Relaxed structures: P-3m1 CaCd2As2(0001) on F-43m ZnTe(111)A

4 cells of CaCd2As2(0001) on 4 of ZnTe(111)A, with [2-1-10] along [10-1]; the film is strained by −2.1% and −2.1% in the plane and +1.5% along its normal. The learned potential PET-MAD placed the film on the substrate, for up to three pairs of terminations. DFT then relaxed up to 6 Å on each side of the interface, with the rest of the substrate held and the rest of the film rigid, and the same atoms of each slab alone.

The interface (32 As, 16 Ca, 32 Cd, 28 Te and 28 Zn atoms), relaxed in r2SCAN+rVV10:
136
Lattice="8.606 0 0 4.303 7.453 0 0 0 67.2" pbc="T T F"
Te 4.363 2.514 6.921
Te 8.567 2.516 6.92
Te 6.464 6.159 6.918
Zn 6.464 3.732 8.034
Zn 0.505 0.29 8.072
Zn 3.817 0.288 8.069
Zn 2.161 3.158 8.067
Te 10.761 3.743 10.624
Te 8.62 7.446 10.628
Te 12.898 7.447 10.627
Te 6.459 3.728 10.66
Zn 2.152 1.244 11.518
Zn 6.455 1.262 11.511
Zn 4.322 4.961 11.511
Zn 8.593 4.961 11.51
Te 2.152 1.242 14.146
Te 6.455 1.242 14.146
Te 4.303 4.969 14.146
Te 8.606 4.969 14.146
Zn 4.303 2.484 15.024
Zn 8.606 2.484 15.024
Zn 6.455 6.211 15.024
Zn 10.758 6.211 15.024
Te 4.303 2.484 17.659
Te 8.606 2.484 17.659
Te 6.455 6.211 17.659
Te 10.758 6.211 17.659
Zn 0 0 18.537
Zn 4.303 0 18.537
Zn 2.152 3.726 18.537
Zn 6.455 3.726 18.537
Te 0 0 21.172
Te 4.303 0 21.172
Te 2.151 3.726 21.172
Te 6.455 3.726 21.172
Zn 2.152 1.242 22.051
Zn 6.455 1.242 22.051
Zn 4.303 4.969 22.051
Zn 8.606 4.969 22.051
Te 2.152 1.242 24.686
Te 6.455 1.242 24.686
Te 4.303 4.969 24.686
Te 8.606 4.969 24.686
Zn 6.462 6.215 25.373
Zn 4.307 2.481 25.573
Zn 10.757 6.216 25.573
Zn 8.575 2.467 25.73
Te 6.519 6.249 27.922
Te 4.355 2.586 28.238
Te 10.866 6.206 28.239
Zn 4.354 0.033 28.387
Te 8.405 2.367 28.543
Zn 10.616 3.645 28.59
Zn 6.371 4.06 29.444
Zn 4.543 7.204 29.443
Te 5.102 5.425 31.27
Cd 6.706 6.388 33.498
Cd 4.567 2.705 33.582
Cd 8.837 2.654 33.649
Cd 11.044 6.384 33.584
As 4.557 0.185 34.17
As 2.385 3.899 34.321
As 0.247 0.184 34.39
As 6.709 3.899 34.406
Ca 2.419 1.412 36.087
Ca 6.698 1.417 36.121
Ca 4.558 5.153 36.113
Ca 8.856 5.17 36.089
As 4.558 2.668 37.825
As 8.866 2.67 37.828
As 6.713 6.396 37.822
As 11.013 6.393 37.826
Cd 0.254 0.183 38.779
Cd 4.557 0.183 38.779
Cd 2.406 3.909 38.779
Cd 6.709 3.909 38.779
Cd 4.557 2.667 40.681
Cd 8.86 2.667 40.681
Cd 6.709 6.393 40.681
Cd 11.012 6.393 40.681
As 0.255 0.182 41.652
As 4.558 0.182 41.652
As 2.406 3.909 41.652
As 6.709 3.909 41.652
Ca 2.406 1.425 43.362
Ca 6.709 1.425 43.362
Ca 4.557 5.151 43.362
Ca 8.86 5.151 43.362
As 4.557 2.667 45.072
As 8.861 2.667 45.072
As 6.709 6.394 45.072
As 11.012 6.394 45.072
Cd 0.254 0.183 46.043
Cd 4.557 0.183 46.043
Cd 2.406 3.909 46.043
Cd 6.709 3.909 46.043
Cd 4.557 2.667 47.945
Cd 8.86 2.667 47.945
Cd 6.709 6.393 47.945
Cd 11.012 6.393 47.945
As 0.255 0.182 48.917
As 4.558 0.182 48.917
As 2.406 3.909 48.917
As 6.709 3.909 48.917
Ca 2.406 1.425 50.626
Ca 6.709 1.425 50.626
Ca 4.557 5.151 50.626
Ca 8.86 5.151 50.626
As 4.557 2.667 52.336
As 8.861 2.667 52.336
As 6.709 6.394 52.336
As 11.012 6.394 52.336
Cd 0.254 0.183 53.308
Cd 4.557 0.183 53.308
Cd 2.406 3.909 53.308
Cd 6.709 3.909 53.308
Cd 4.557 2.667 55.209
Cd 8.86 2.667 55.209
Cd 6.709 6.393 55.209
Cd 11.012 6.393 55.209
As 0.254 0.182 56.156
As 4.557 0.182 56.156
As 2.405 3.909 56.156
As 6.708 3.909 56.156
Ca 2.407 1.421 57.862
Ca 6.71 1.421 57.862
Ca 4.558 5.147 57.862
Ca 8.861 5.147 57.862
As 4.554 2.666 59.684
As 8.857 2.666 59.684
As 6.705 6.392 59.684
As 11.008 6.392 59.684
Cd 0.253 0.18 60.32
Cd 4.556 0.18 60.32
Cd 2.404 3.907 60.32
Cd 6.707 3.907 60.32

The strained slab of P-3m1 CaCd2As2(0001) alone (32 As, 16 Ca and 32 Cd atoms), relaxed in r2SCAN+rVV10:
80
Lattice="8.606 0 0 4.303 7.453 0 0 0 40.32" pbc="T T F"
Cd 4.563 2.672 6.834
Cd 8.866 2.672 6.834
Cd 6.715 6.399 6.834
Cd 11.017 6.399 6.834
As 0.258 0.188 7.47
As 4.561 0.188 7.47
As 2.409 3.914 7.47
As 6.712 3.914 7.47
Ca 2.41 1.429 9.292
Ca 6.714 1.429 9.292
Ca 4.562 5.155 9.292
Ca 8.865 5.155 9.292
As 4.564 2.67 10.998
As 8.867 2.67 10.998
As 6.716 6.397 10.998
As 11.019 6.397 10.998
Cd 0.262 0.186 11.945
Cd 4.565 0.186 11.945
Cd 2.414 3.913 11.945
Cd 6.717 3.913 11.945
Cd 4.565 2.67 13.847
Cd 8.868 2.67 13.847
Cd 6.717 6.396 13.847
Cd 11.02 6.396 13.847
As 0.262 0.186 14.818
As 4.565 0.186 14.818
As 2.414 3.912 14.818
As 6.717 3.912 14.818
Ca 2.413 1.428 16.528
Ca 6.716 1.428 16.528
Ca 4.565 5.154 16.528
Ca 8.868 5.154 16.528
As 4.565 2.671 18.238
As 8.868 2.671 18.238
As 6.717 6.397 18.238
As 11.02 6.397 18.238
Cd 0.262 0.186 19.209
Cd 4.565 0.186 19.209
Cd 2.414 3.913 19.209
Cd 6.717 3.913 19.209
Cd 4.565 2.67 21.111
Cd 8.868 2.67 21.111
Cd 6.717 6.396 21.111
Cd 11.02 6.396 21.111
As 0.262 0.186 22.082
As 4.565 0.186 22.082
As 2.414 3.912 22.082
As 6.717 3.912 22.082
Ca 2.413 1.428 23.792
Ca 6.716 1.428 23.792
Ca 4.565 5.154 23.792
Ca 8.868 5.154 23.792
As 4.565 2.671 25.502
As 8.868 2.671 25.502
As 6.717 6.397 25.502
As 11.02 6.397 25.502
Cd 0.262 0.186 26.474
Cd 4.565 0.186 26.474
Cd 2.414 3.913 26.474
Cd 6.717 3.913 26.474
Cd 4.565 2.67 28.375
Cd 8.868 2.67 28.375
Cd 6.717 6.396 28.375
Cd 11.02 6.396 28.375
As 0.262 0.185 29.322
As 4.565 0.185 29.322
As 2.413 3.912 29.322
As 6.716 3.912 29.322
Ca 2.415 1.424 31.028
Ca 6.718 1.424 31.028
Ca 4.566 5.151 31.028
Ca 8.869 5.151 31.028
As 4.561 2.669 32.85
As 8.864 2.669 32.85
As 6.713 6.396 32.85
As 11.016 6.396 32.85
Cd 0.261 0.184 33.486
Cd 4.564 0.184 33.486
Cd 2.412 3.91 33.486
Cd 6.715 3.91 33.486
